Relaxed structures from a DFT study of these cases:
- bis(diethylamino)silane adsorbed on amorphous Si3N4 with 4.3 NH2 and 4.3 NH per nm²
- the reaction N-H* + SiH2(NEt2)2 → N-SiH2(NEt2)* + HNEt2 (SiH2(NEt2)2 = bis(diethylamino)silane) on amorphous Si3N4 with 4.3 NH2 and 4.3 NH per nm²
- the reaction N-H* + SiH2(NEt2)2 → N-SiH(NEt2)2* + H2 (SiH2(NEt2)2 = bis(diethylamino)silane) on amorphous Si3N4 with 4.3 NH2 and 4.3 NH per nm²

They can include metastable forms and reference structures, such as a clean host or a free molecule. Learned potentials proposed many of the starting structures, and made any amorphous part.

A slab (C8H78N94Si63), relaxed in r2SCAN+rVV10 with the first 78 atoms held:
243
Lattice="14.8504 0 0 -0.2059 15.6823 0 0 0 32.5" pbc="T T F"
H 13.02 4.703 6
H 5.492 12.544 6
H 11.577 2.737 6.169
H 2.224 5.796 6.18
H 4.048 10.578 6.169
H 9.546 13.637 6.18
H 4.895 0.087 6.398
H 6.408 2.757 6.418
H 12.217 7.928 6.398
H 13.73 10.598 6.418
H 0.223 4.558 6.589
H 7.545 12.399 6.589
H 4.157 3.87 6.727
H 11.479 11.711 6.727
H 0.017 7.137 6.786
H 7.34 14.978 6.786
Si 12.192 3.86 6.898
Si 4.664 11.701 6.898
H 9.923 7.277 7.009
H 2.395 15.118 7.009
H 13.265 0.943 7.178
H 5.736 8.784 7.178
N 12.342 7.451 7.282
N 4.814 15.292 7.282
H 1.965 1.413 7.474
N 8.97 2.868 7.483
N 0.587 4.529 7.536
Si 2.178 5.07 7.478
H 9.287 9.254 7.474
N 1.441 10.709 7.483
N 7.909 12.37 7.536
Si 9.501 12.911 7.478
N 3.631 4.099 7.553
H 8.647 6.42 7.608
H 5.314 6.986 7.606
N 10.953 11.94 7.553
H 1.118 14.262 7.608
H 12.636 14.827 7.606
Si 7.124 2.7 7.714
N 10.98 4.927 7.706
Si 14.446 10.541 7.714
N 3.452 12.768 7.706
N 5.484 6.014 7.828
N 12.807 13.855 7.828
Si 10.975 6.671 7.867
Si 13.918 7.426 7.882
Si 3.447 14.512 7.867
Si 6.389 15.267 7.882
N 8.33 5.551 8.019
N 0.802 13.392 8.019
N 13.073 3.293 8.276
N 5.545 11.134 8.276
N 2.119 1.667 8.433
Si 9.514 4.366 8.401
N 9.441 9.508 8.433
Si 1.986 12.207 8.401
N 6.909 1.189 8.522
Si 13.011 1.568 8.501
N 14.232 9.03 8.522
Si 5.483 9.41 8.501
Si 4.238 5.205 8.708
Si 11.56 13.046 8.708
Si 14.318 4.451 8.774
Si 6.811 5.541 8.783
N 2.79 6.118 8.84
Si 6.79 12.292 8.774
Si 14.133 13.382 8.783
N 10.112 13.959 8.84
Si 9.845 1.893 8.914
N 6.641 3.792 8.904
Si 2.317 9.734 8.914
N 13.964 11.633 8.904
N 11.346 1.037 8.985
N 3.818 8.878 8.985
N 14.023 6.166 9.137
N 6.495 14.007 9.137
N 10.729 7.092 9.543
N 3.201 14.934 9.543
Si 3.139 1.027 9.628
N 14.388 1.169 9.56
Si 0.963 2.194 9.615
Si 10.46 8.867 9.629
N 6.859 9.01 9.561
Si 8.285 10.035 9.616
N 9.859 3.391 9.787
Si 2.901 7.545 9.838
N 2.333 11.232 9.788
Si 10.224 15.387 9.837
N 9.028 0.709 9.891
N 1.499 8.55 9.891
N 4.623 1.684 9.999
Si 5.543 3.096 10.04
N 0.448 3.791 9.996
N 11.946 9.523 9.995
Si 12.864 10.936 10.037
N 7.769 11.632 9.999
Si 7.382 1.084 10.216
Si 14.704 8.926 10.217
N 4.678 4.534 10.344
N 6.42 6.385 10.316
N 12 12.375 10.342
N 13.744 14.229 10.312
N 2.148 1.867 10.808
Si 13.799 6.343 10.823
N 9.471 9.709 10.809
Si 6.27 14.184 10.823
Si 14.515 0.033 10.896
Si 6.984 7.873 10.897
N 6.791 2.483 11.094
Si 11.022 6.26 11.101
N 14.106 10.323 11.097
Si 3.494 14.1 11.101
N 6.358 0.111 11.254
N 12.508 5.325 11.272
N 13.68 7.952 11.255
N 4.98 13.165 11.27
Si 10.184 3.417 11.447
Si 5.72 5.369 11.511
N 3.516 7.369 11.458
Si 2.655 11.258 11.452
Si 13.046 13.212 11.504
N 10.841 15.212 11.456
Si 4.927 1.013 11.615
Si 0.705 4.34 11.62
N 0.393 5.974 11.592
N 8.425 7.311 11.62
Si 12.251 8.856 11.614
Si 8.027 12.181 11.623
N 7.715 13.815 11.594
N 0.898 15.152 11.617
N 11.712 2.662 11.819
N 9.954 5.095 11.759
N 4.182 10.505 11.835
N 2.425 12.936 11.76
N 11.075 7.674 12.138
N 3.547 15.513 12.142
N 2.309 4.33 12.24
N 9.63 12.172 12.248
N 13.688 0.746 12.263
Si 11.939 0.95 12.268
Si 2.692 2.664 12.261
N 6.159 8.587 12.264
Si 4.408 8.789 12.275
Si 10.013 10.504 12.264
Si 12.739 3.977 12.391
N 7.163 4.752 12.377
Si 8.518 5.783 12.425
Si 5.21 11.825 12.401
N 14.487 12.596 12.37
Si 0.99 13.626 12.426
N 9.086 2.655 12.516
Si 7.447 3.068 12.541
Si 3.102 5.924 12.541
H 0.532 6.462 12.471
N 1.554 10.492 12.515
Si -0.083 10.913 12.541
Si 10.429 13.768 12.539
H 7.851 14.305 12.471
N 4.342 2.338 12.583
N 14.402 3.461 12.58
N 11.657 10.172 12.588
N 6.874 11.303 12.585
Si 2.143 0.118 12.842
Si 9.467 7.957 12.843
N 4.754 5.663 12.899
N 12.082 13.507 12.891
Si 14.696 1.878 13.226
H 9.5 2.061 13.227
Si 7.165 9.718 13.226
H 1.966 9.909 13.235
N 1.622 1.704 13.316
N 8.943 9.542 13.319
H 12.15 10.487 13.418
H 4.796 2.592 13.453
H 5.083 5.174 13.72
H 12.429 13.022 13.707
N 2.134 6.475 13.838
N 9.471 14.333 13.837
N 11.325 0.947 13.898
N 9 6.636 13.88
N 3.802 8.763 13.907
N 1.465 14.483 13.88
N 6.749 2.499 14.029
N 12.311 4.545 13.961
N 14.055 10.354 14.023
N 4.791 12.419 13.96
H 11.378 4.91 14.09
H 3.878 12.834 14.078
H 6.847 1.51 14.229
H 2.173 7.418 14.193
H 14.127 9.363 14.224
H 9.496 15.287 14.162
H 11.575 0.121 14.43
H 11.718 1.738 14.4
H 1.619 5.822 14.405
H 4.054 7.924 14.418
H 4.2 9.544 14.421
H 8.931 13.698 14.399
H 9.58 6.252 14.611
H 2.02 14.106 14.634
H 12.594 3.967 14.741
N 14.057 1.794 14.834
H 7.049 3.019 14.844
N 6.518 9.636 14.832
H 5.047 11.85 14.754
H 14.327 10.866 14.853
H 11.815 8.516 14.988
H 13.873 0.845 15.137
H 12.594 6.928 15.09
H 6.358 8.687 15.145
H 11.078 12.313 15.138
H 8.782 11.559 15.346
H 14.679 2.216 15.514
H 7.113 10.089 15.516
H 12.077 14.238 15.601
C 12.062 7.692 15.663
H 11.047 10.635 15.655
H 11.122 7.248 16.001
C 10.831 11.656 15.983
C 9.337 11.773 16.263
H 13.85 8.569 16.487
H 13.545 13.937 16.534
H 9.062 12.774 16.602
C 12.502 14.255 16.607
C 12.891 8.18 16.843
H 14.144 10.788 16.98
H 9.032 11.061 17.033
H 12.482 15.29 16.963
N 11.67 11.954 17.137
H 13.137 7.33 17.493
H 10.215 8.694 17.461
C 11.712 13.349 17.55
N 12.252 9.238 17.615
Si 12.84 10.836 17.715
H 10.691 13.736 17.651
C 10.971 8.909 18.231
H 12.156 13.392 18.549
H 11.296 6.81 18.715
H 10.618 9.803 18.752
H 13.13 11.322 19.095
C 11.041 7.748 19.213
H 10.074 7.608 19.701
H 11.793 7.939 19.981

A slab (C8H78N94Si63), relaxed in r2SCAN+rVV10 with the first 78 atoms held:
243
Lattice="14.8504 0 0 -0.2059 15.6823 0 0 0 32.5" pbc="T T F"
H 13.02 4.703 6
H 5.492 12.544 6
H 11.577 2.737 6.169
H 2.224 5.796 6.18
H 4.048 10.578 6.169
H 9.546 13.637 6.18
H 4.895 0.087 6.398
H 6.408 2.757 6.418
H 12.217 7.928 6.398
H 13.73 10.598 6.418
H 0.223 4.558 6.589
H 7.545 12.399 6.589
H 4.157 3.87 6.727
H 11.479 11.711 6.727
H 0.017 7.137 6.786
H 7.34 14.978 6.786
Si 12.192 3.86 6.898
Si 4.664 11.701 6.898
H 9.923 7.277 7.009
H 2.395 15.118 7.009
H 13.265 0.943 7.178
H 5.736 8.784 7.178
N 12.342 7.451 7.282
N 4.814 15.292 7.282
H 1.965 1.413 7.474
N 8.97 2.868 7.483
N 0.587 4.529 7.536
Si 2.178 5.07 7.478
H 9.287 9.254 7.474
N 1.441 10.709 7.483
N 7.909 12.37 7.536
Si 9.501 12.911 7.478
N 3.631 4.099 7.553
H 8.647 6.42 7.608
H 5.314 6.986 7.606
N 10.953 11.94 7.553
H 1.118 14.262 7.608
H 12.636 14.827 7.606
Si 7.124 2.7 7.714
N 10.98 4.927 7.706
Si 14.446 10.541 7.714
N 3.452 12.768 7.706
N 5.484 6.014 7.828
N 12.807 13.855 7.828
Si 10.975 6.671 7.867
Si 13.918 7.426 7.882
Si 3.447 14.512 7.867
Si 6.389 15.267 7.882
N 8.33 5.551 8.019
N 0.802 13.392 8.019
N 13.073 3.293 8.276
N 5.545 11.134 8.276
N 2.119 1.667 8.433
Si 9.514 4.366 8.401
N 9.441 9.508 8.433
Si 1.986 12.207 8.401
N 6.909 1.189 8.522
Si 13.011 1.568 8.501
N 14.232 9.03 8.522
Si 5.483 9.41 8.501
Si 4.238 5.205 8.708
Si 11.56 13.046 8.708
Si 14.318 4.451 8.774
Si 6.811 5.541 8.783
N 2.79 6.118 8.84
Si 6.79 12.292 8.774
Si 14.133 13.382 8.783
N 10.112 13.959 8.84
Si 9.845 1.893 8.914
N 6.641 3.792 8.904
Si 2.317 9.734 8.914
N 13.964 11.633 8.904
N 11.346 1.037 8.985
N 3.818 8.878 8.985
N 14.023 6.166 9.137
N 6.495 14.007 9.137
N 10.729 7.092 9.543
N 3.201 14.934 9.543
Si 3.137 1.026 9.628
N 14.387 1.165 9.56
Si 0.961 2.192 9.616
Si 10.46 8.867 9.635
N 6.858 9.01 9.56
Si 8.281 10.035 9.611
N 9.862 3.391 9.788
Si 2.901 7.545 9.839
N 2.336 11.232 9.787
Si 10.223 15.387 9.836
N 9.026 0.709 9.889
N 1.5 8.548 9.886
N 4.621 1.682 10.002
Si 5.542 3.094 10.04
N 0.447 3.79 9.998
N 11.932 9.542 10.038
Si 12.874 10.938 10.04
N 7.77 11.632 9.995
Si 7.38 1.084 10.217
Si 14.706 8.927 10.217
N 4.679 4.534 10.343
N 6.42 6.387 10.315
N 11.999 12.371 10.343
N 13.739 14.224 10.315
N 2.144 1.86 10.809
Si 13.802 6.343 10.821
N 9.459 9.704 10.808
Si 6.262 14.185 10.821
Si 14.51 0.028 10.898
Si 6.985 7.874 10.896
N 6.792 2.484 11.094
Si 11.031 6.264 11.104
N 14.115 10.325 11.088
Si 3.482 14.094 11.102
N 13.68 7.95 11.242
N 6.354 0.111 11.256
N 12.512 5.325 11.271
N 4.973 13.165 11.268
Si 10.187 3.42 11.451
Si 5.721 5.369 11.509
N 3.516 7.367 11.46
Si 2.647 11.249 11.452
Si 13.043 13.203 11.509
N 10.832 15.216 11.457
Si 4.918 1.006 11.618
Si 0.705 4.338 11.622
N 0.397 5.975 11.595
N 8.428 7.312 11.614
Si 12.271 8.863 11.641
Si 8.025 12.183 11.615
N 7.71 13.818 11.592
N 0.89 15.138 11.621
N 11.711 2.666 11.839
N 9.958 5.099 11.758
N 4.18 10.502 11.839
N 2.415 12.928 11.764
N 11.084 7.676 12.15
N 3.539 15.505 12.145
N 2.309 4.322 12.24
Si 10.015 10.506 12.247
N 9.632 12.172 12.226
N 13.686 0.746 12.263
Si 11.935 0.947 12.275
Si 2.687 2.655 12.265
N 6.162 8.587 12.267
Si 4.407 8.785 12.278
Si 12.74 3.986 12.403
N 7.166 4.755 12.371
Si 8.52 5.784 12.419
Si 5.206 11.824 12.397
N 14.471 12.573 12.375
Si 0.974 13.609 12.432
N 9.086 2.656 12.517
Si 7.448 3.072 12.539
Si 3.103 5.916 12.544
H 0.509 6.468 12.473
N 1.553 10.461 12.503
Si 10.426 13.768 12.535
H 7.829 14.309 12.47
N 4.336 2.328 12.588
N 14.401 3.463 12.585
N 11.675 10.192 12.629
Si -0.088 10.881 12.561
N 6.874 11.307 12.578
Si 2.134 0.105 12.846
Si 9.47 7.957 12.835
N 4.756 5.657 12.896
N 12.076 13.519 12.89
Si 14.691 1.877 13.225
H 9.502 2.073 13.235
Si 7.166 9.725 13.22
H 1.995 9.915 13.235
N 1.615 1.693 13.318
N 8.949 9.544 13.317
H 4.8 2.604 13.447
H 11.842 10.102 13.626
H 5.088 5.183 13.723
H 12.4 13.022 13.707
N 11.325 0.917 13.906
N 2.17 6.448 13.873
N 8.996 6.64 13.876
N 3.797 8.759 13.908
N 9.489 14.291 13.869
N 1.453 14.471 13.884
N 6.744 2.517 14.032
N 12.319 4.591 13.959
N 14.204 10.198 14.03
N 4.79 12.43 13.956
H 11.411 5.021 14.065
H 3.883 12.863 14.055
H 6.827 1.529 14.238
H 2.112 7.411 14.163
H 9.45 15.251 14.175
H 1.54 5.821 14.343
H 8.848 13.667 14.329
H 11.556 0.066 14.408
H 11.744 1.681 14.428
H 4.002 7.904 14.413
H 4.227 9.516 14.432
H 9.573 6.254 14.609
H 0.01 9.672 14.585
H 13.5 10.616 14.622
H 1.999 14.091 14.643
H 5.002 11.837 14.746
N 14.041 1.801 14.831
H 7.053 3.04 14.842
H 12.552 4.012 14.755
N 6.511 9.672 14.824
H 10.764 12.088 15.097
H 13.902 0.85 15.153
H 6.393 8.731 15.18
H 11.789 8.395 15.31
H 10.143 10.47 15.322
H 13.696 12.799 15.382
H 14.638 2.267 15.505
H 7.076 10.182 15.494
C 10.631 11.298 15.846
H 12.204 13.586 15.939
H 8.774 8.52 16.175
N 11.937 10.825 16.315
C 13.097 13.044 16.263
H 8.725 12.06 16.507
H 10.48 6.779 16.597
Si 12.107 9.122 16.567
H 8.014 7.102 16.894
H 13.543 8.989 16.946
C 9.697 11.806 16.939
H 13.687 13.724 16.881
C 8.719 7.916 17.083
C 12.738 11.797 17.061
C 10.101 7.375 17.432
H 13.657 11.293 17.373
H 10.081 12.706 17.422
N 11.068 8.421 17.735
H 9.543 11.042 17.704
H 8.322 8.533 17.893
H 12.223 12.103 17.984
H 10.034 6.687 18.284
C 11.071 8.905 19.108
H 11.526 9.902 19.125
H 10.038 9.046 19.454
H 12.865 7.9 19.772
H 11.385 6.994 20.091
C 11.821 7.994 20.073
H 11.787 8.391 21.09

A slab (C4H67N93Si63), relaxed in r2SCAN+rVV10 with the first 78 atoms held:
227
Lattice="14.8504 0 0 -0.2059 15.6823 0 0 0 32.5" pbc="T T F"
H 13.02 4.703 6
H 5.492 12.544 6
H 11.577 2.737 6.169
H 2.224 5.796 6.18
H 4.048 10.578 6.169
H 9.546 13.637 6.18
H 4.895 0.087 6.398
H 6.408 2.757 6.418
H 12.217 7.928 6.398
H 13.73 10.598 6.418
H 0.223 4.558 6.589
H 7.545 12.399 6.589
H 4.157 3.87 6.727
H 11.479 11.711 6.727
H 0.017 7.137 6.786
H 7.34 14.978 6.786
Si 12.192 3.86 6.898
Si 4.664 11.701 6.898
H 9.923 7.277 7.009
H 2.395 15.118 7.009
H 13.265 0.943 7.178
H 5.736 8.784 7.178
N 12.342 7.451 7.282
N 4.814 15.292 7.282
H 1.965 1.413 7.474
N 8.97 2.868 7.483
N 0.587 4.529 7.536
Si 2.178 5.07 7.478
H 9.287 9.254 7.474
N 1.441 10.709 7.483
N 7.909 12.37 7.536
Si 9.501 12.911 7.478
N 3.631 4.099 7.553
H 8.647 6.42 7.608
H 5.314 6.986 7.606
N 10.953 11.94 7.553
H 1.118 14.262 7.608
H 12.636 14.827 7.606
Si 7.124 2.7 7.714
N 10.98 4.927 7.706
Si 14.446 10.541 7.714
N 3.452 12.768 7.706
N 5.484 6.014 7.828
N 12.807 13.855 7.828
Si 10.975 6.671 7.867
Si 13.918 7.426 7.882
Si 3.447 14.512 7.867
Si 6.389 15.267 7.882
N 8.33 5.551 8.019
N 0.802 13.392 8.019
N 13.073 3.293 8.276
N 5.545 11.134 8.276
N 2.119 1.667 8.433
Si 9.514 4.366 8.401
N 9.441 9.508 8.433
Si 1.986 12.207 8.401
N 6.909 1.189 8.522
Si 13.011 1.568 8.501
N 14.232 9.03 8.522
Si 5.483 9.41 8.501
Si 4.238 5.205 8.708
Si 11.56 13.046 8.708
Si 14.318 4.451 8.774
Si 6.811 5.541 8.783
N 2.79 6.118 8.84
Si 6.79 12.292 8.774
Si 14.133 13.382 8.783
N 10.112 13.959 8.84
Si 9.845 1.893 8.914
N 6.641 3.792 8.904
Si 2.317 9.734 8.914
N 13.964 11.633 8.904
N 11.346 1.037 8.985
N 3.818 8.878 8.985
N 14.023 6.166 9.137
N 6.495 14.007 9.137
N 10.729 7.092 9.543
N 3.201 14.934 9.543
Si 3.138 1.027 9.628
N 14.387 1.166 9.56
Si 0.961 2.192 9.616
Si 10.461 8.867 9.628
N 6.859 9.011 9.559
Si 8.285 10.036 9.615
N 9.86 3.39 9.788
Si 2.903 7.546 9.838
N 2.336 11.231 9.788
Si 10.224 15.386 9.839
N 9.027 0.709 9.891
N 1.5 8.549 9.891
N 4.623 1.684 10.002
Si 5.543 3.095 10.039
N 0.445 3.789 9.998
N 11.945 9.525 9.999
Si 12.866 10.936 10.039
N 7.771 11.633 9.996
Si 7.383 1.088 10.218
Si 14.705 8.924 10.216
N 4.675 4.532 10.34
N 6.413 6.387 10.317
N 11.999 12.374 10.344
N 13.741 14.226 10.317
N 2.148 1.865 10.807
Si 13.797 6.342 10.823
N 9.471 9.709 10.808
Si 6.269 14.187 10.823
Si 14.512 0.031 10.898
Si 6.989 7.874 10.891
N 6.793 2.491 11.096
Si 11.024 6.257 11.095
N 14.113 10.323 11.094
Si 3.491 14.099 11.101
N 6.357 0.115 11.255
N 12.506 5.323 11.267
N 13.679 7.952 11.253
N 4.979 13.168 11.27
Si 10.182 3.415 11.451
Si 5.709 5.372 11.509
N 3.521 7.369 11.459
Si 2.658 11.254 11.452
Si 13.042 13.209 11.512
N 10.839 15.21 11.459
Si 4.922 1.011 11.617
Si 0.696 4.338 11.622
N 0.391 5.974 11.593
N 8.441 7.306 11.581
Si 12.249 8.854 11.614
Si 8.026 12.184 11.619
N 7.715 13.818 11.591
N 0.897 15.148 11.617
N 9.948 5.096 11.746
N 11.707 2.664 11.836
N 4.185 10.5 11.84
N 2.424 12.933 11.759
N 11.075 7.67 12.136
N 3.544 15.511 12.143
N 2.301 4.327 12.24
N 9.629 12.171 12.242
N 13.688 0.747 12.265
Si 11.936 0.949 12.277
Si 2.687 2.662 12.262
N 6.173 8.581 12.269
Si 4.417 8.784 12.281
Si 10.015 10.506 12.262
Si 12.73 3.989 12.408
N 7.157 4.764 12.386
Si 8.517 5.786 12.403
Si 5.209 11.827 12.399
N 14.484 12.591 12.377
Si 0.988 13.622 12.426
N 9.08 2.652 12.515
Si 7.444 3.075 12.545
Si 3.089 5.922 12.537
H 0.521 6.457 12.476
N 1.557 10.488 12.515
Si -0.081 10.907 12.542
Si 10.425 13.766 12.543
H 7.854 14.306 12.47
N 4.338 2.337 12.586
N 14.393 3.467 12.586
N 11.663 10.177 12.584
N 6.871 11.307 12.579
Si 2.139 0.116 12.841
Si 9.465 7.961 12.815
N 4.737 5.649 12.897
N 12.075 13.502 12.9
Si 14.689 1.883 13.226
Si 7.166 9.728 13.226
H 1.972 9.913 13.24
N 1.616 1.702 13.316
H 9.499 2.097 13.253
N 8.943 9.534 13.315
H 4.79 2.586 13.459
H 12.118 10.428 13.455
H 5.027 5.085 13.684
H 12.404 13.013 13.72
N 2.126 6.479 13.835
N 9.457 14.318 13.838
N 11.333 0.922 13.91
N 9.039 6.626 13.864
N 3.828 8.74 13.918
N 1.465 14.48 13.879
N 6.743 2.524 14.039
N 12.29 4.593 13.954
N 14.07 10.337 14.029
N 4.783 12.433 13.954
H 3.881 12.88 14.039
H 11.384 5.03 14.06
H 6.831 1.535 14.243
H 2.187 7.418 14.197
H 14.165 9.348 14.229
H 9.498 15.262 14.19
H 11.591 0.083 14.419
H 11.732 1.702 14.423
H 1.617 5.828 14.408
H 4.082 7.879 14.391
H 4.288 9.482 14.441
H 8.933 13.669 14.401
H 2.021 14.104 14.632
H 4.969 11.835 14.748
N 14.043 1.82 14.832
H 7.068 3.041 14.848
H 12.522 4.031 14.76
N 6.53 9.687 14.838
H 14.366 10.856 14.846
H 6.507 5.805 14.909
H 13.922 0.875 15.178
H 6.617 8.764 15.258
H 7.044 10.323 15.44
H 14.625 2.316 15.496
Si 9.056 6.351 15.539
H 9.288 4.883 15.731
C 6.367 6.147 15.94
H 5.543 6.876 15.897
H 10.129 7.122 16.221
N 7.595 6.818 16.334
H 5.081 4.454 16.37
C 5.934 4.974 16.817
H 6.75 4.258 16.939
H 8.2 8.462 17.462
C 7.578 7.567 17.583
H 6.553 7.924 17.749
H 5.631 5.307 17.811
H 9.105 6.499 18.681
C 8.065 6.805 18.814
H 7.473 5.908 18.995
H 8.013 7.437 19.704

A slab (C4H67N93Si63), relaxed in r2SCAN+rVV10 with the first 78 atoms held:
227
Lattice="14.8504 0 0 -0.2059 15.6823 0 0 0 32.5" pbc="T T F"
H 13.02 4.703 6
H 5.492 12.544 6
H 11.577 2.737 6.169
H 2.224 5.796 6.18
H 4.048 10.578 6.169
H 9.546 13.637 6.18
H 4.895 0.087 6.398
H 6.408 2.757 6.418
H 12.217 7.928 6.398
H 13.73 10.598 6.418
H 0.223 4.558 6.589
H 7.545 12.399 6.589
H 4.157 3.87 6.727
H 11.479 11.711 6.727
H 0.017 7.137 6.786
H 7.34 14.978 6.786
Si 12.192 3.86 6.898
Si 4.664 11.701 6.898
H 9.923 7.277 7.009
H 2.395 15.118 7.009
H 13.265 0.943 7.178
H 5.736 8.784 7.178
N 12.342 7.451 7.282
N 4.814 15.292 7.282
H 1.965 1.413 7.474
N 8.97 2.868 7.483
N 0.587 4.529 7.536
Si 2.178 5.07 7.478
H 9.287 9.254 7.474
N 1.441 10.709 7.483
N 7.909 12.37 7.536
Si 9.501 12.911 7.478
N 3.631 4.099 7.553
H 8.647 6.42 7.608
H 5.314 6.986 7.606
N 10.953 11.94 7.553
H 1.118 14.262 7.608
H 12.636 14.827 7.606
Si 7.124 2.7 7.714
N 10.98 4.927 7.706
Si 14.446 10.541 7.714
N 3.452 12.768 7.706
N 5.484 6.014 7.828
N 12.807 13.855 7.828
Si 10.975 6.671 7.867
Si 13.918 7.426 7.882
Si 3.447 14.512 7.867
Si 6.389 15.267 7.882
N 8.33 5.551 8.019
N 0.802 13.392 8.019
N 13.073 3.293 8.276
N 5.545 11.134 8.276
N 2.119 1.667 8.433
Si 9.514 4.366 8.401
N 9.441 9.508 8.433
Si 1.986 12.207 8.401
N 6.909 1.189 8.522
Si 13.011 1.568 8.501
N 14.232 9.03 8.522
Si 5.483 9.41 8.501
Si 4.238 5.205 8.708
Si 11.56 13.046 8.708
Si 14.318 4.451 8.774
Si 6.811 5.541 8.783
N 2.79 6.118 8.84
Si 6.79 12.292 8.774
Si 14.133 13.382 8.783
N 10.112 13.959 8.84
Si 9.845 1.893 8.914
N 6.641 3.792 8.904
Si 2.317 9.734 8.914
N 13.964 11.633 8.904
N 11.346 1.037 8.985
N 3.818 8.878 8.985
N 14.023 6.166 9.137
N 6.495 14.007 9.137
N 10.729 7.092 9.543
N 3.201 14.934 9.543
Si 3.137 1.026 9.628
N 14.388 1.167 9.56
Si 0.962 2.193 9.616
Si 10.46 8.867 9.629
N 6.857 9.011 9.563
Si 8.285 10.035 9.616
N 9.865 3.389 9.786
Si 2.903 7.545 9.84
N 2.337 11.231 9.788
Si 10.225 15.386 9.839
N 9.028 0.708 9.89
N 1.5 8.549 9.892
N 4.622 1.683 10.001
Si 5.543 3.094 10.037
N 0.447 3.791 9.997
N 11.944 9.523 10.004
Si 12.866 10.935 10.041
N 7.777 11.634 9.991
Si 7.383 1.085 10.216
Si 14.704 8.925 10.218
N 4.675 4.53 10.34
N 6.415 6.384 10.32
N 12.001 12.374 10.344
N 13.742 14.226 10.317
N 2.148 1.866 10.807
Si 13.795 6.343 10.822
N 9.469 9.707 10.81
Si 6.271 14.187 10.822
Si 14.513 0.032 10.898
Si 6.987 7.872 10.896
N 6.792 2.486 11.089
Si 11.02 6.257 11.095
N 14.116 10.325 11.093
Si 3.493 14.101 11.1
N 6.357 0.114 11.256
N 12.504 5.325 11.267
N 13.676 7.953 11.255
N 4.98 13.169 11.267
Si 10.188 3.416 11.449
Si 5.711 5.364 11.51
N 3.52 7.369 11.462
Si 2.659 11.255 11.452
Si 13.044 13.209 11.511
N 10.841 15.21 11.459
Si 4.924 1.013 11.615
Si 0.699 4.34 11.621
N 0.391 5.976 11.592
N 8.437 7.304 11.589
Si 12.242 8.848 11.62
Si 8.032 12.187 11.612
N 7.721 13.821 11.585
N 0.899 15.15 11.616
N 9.945 5.096 11.741
N 11.713 2.666 11.838
N 4.186 10.502 11.842
N 2.425 12.935 11.757
N 11.068 7.664 12.145
N 3.546 15.512 12.144
N 2.304 4.328 12.239
N 9.631 12.167 12.243
N 13.69 0.747 12.266
Si 11.939 0.95 12.277
Si 2.69 2.663 12.261
N 6.172 8.582 12.278
Si 4.414 8.785 12.285
Si 10.011 10.499 12.266
Si 12.734 3.991 12.408
N 7.155 4.748 12.386
Si 8.51 5.776 12.397
Si 5.212 11.83 12.396
N 14.486 12.593 12.377
Si 0.99 13.623 12.425
N 9.087 2.654 12.512
Si 7.447 3.057 12.541
Si 3.096 5.921 12.542
H 0.517 6.462 12.473
N 1.558 10.49 12.516
Si -0.08 10.908 12.541
Si 10.427 13.764 12.542
H 7.86 14.306 12.466
N 4.343 2.341 12.585
N 14.397 3.466 12.584
N 11.659 10.171 12.59
N 6.874 11.312 12.563
Si 2.141 0.117 12.842
Si 9.456 7.949 12.835
N 4.745 5.65 12.899
N 12.078 13.501 12.899
Si 14.692 1.884 13.226
H 9.5 2.076 13.235
Si 7.164 9.74 13.221
H 1.975 9.918 13.242
N 1.62 1.703 13.316
N 8.937 9.528 13.319
H 4.777 2.577 13.472
H 12.12 10.433 13.454
H 5.049 5.101 13.692
H 12.408 13.017 13.721
N 9.459 14.317 13.838
N 11.332 0.921 13.908
N 12.303 4.61 13.95
N 2.143 6.466 13.851
N 9.018 6.606 13.871
N 3.82 8.746 13.92
N 4.788 12.444 13.948
N 1.467 14.481 13.879
N 6.763 2.437 14.018
N 14.069 10.342 14.029
H 3.896 12.911 14.025
H 6.762 1.425 14.098
H 11.428 5.106 14.05
H 2.161 7.412 14.196
H 14.157 9.352 14.229
H 9.496 15.261 14.186
H 11.588 0.084 14.42
H 11.725 1.704 14.422
H 1.58 5.823 14.382
H 4.056 7.884 14.402
H 4.282 9.487 14.443
H 8.934 13.668 14.4
H 2.023 14.105 14.633
H 4.952 11.839 14.741
N 14.044 1.821 14.83
H 7.232 2.805 14.839
H 12.515 4.055 14.766
N 6.514 9.766 14.828
H 14.37 10.859 14.845
H 6.143 6.742 14.878
H 13.917 0.877 15.174
H 6.578 8.87 15.296
H 7.024 10.431 15.401
H 14.625 2.314 15.498
H 8.777 4.656 15.47
Si 8.909 6.147 15.504
H 6.159 4.449 15.808
H 4.575 5.199 16.024
C 6.214 6.611 15.966
C 5.627 5.248 16.325
H 10.113 6.514 16.294
N 7.596 6.838 16.383
H 5.59 7.396 16.415
H 5.685 5.052 17.396
H 7.244 8.547 17.541
C 7.778 7.587 17.617
H 8.839 7.831 17.708
H 6.24 6.688 18.867
C 7.316 6.872 18.883
H 7.824 5.912 18.991
H 7.533 7.481 19.763
